Relaxed structures from a DFT study of the gas-phase protolysis ZrF4 + HI → ZrF3I + HF

They can include metastable forms and fragments. Learned potentials proposed many of the starting structures.

The products' complex (4 F, 1 H, 1 I and 1 Zr atoms, singlet), relaxed in ωB97X-D3(BJ):
7
pbc="F F F"
Zr 0.674 0.136 0.119
F 1.108 -0.155 -1.7
F 0.845 -1.393 1.22
F -1.303 -1.12 -0.597
F 2.102 1.219 0.707
I -1.444 1.803 0.642
H -1.981 -0.491 -0.39
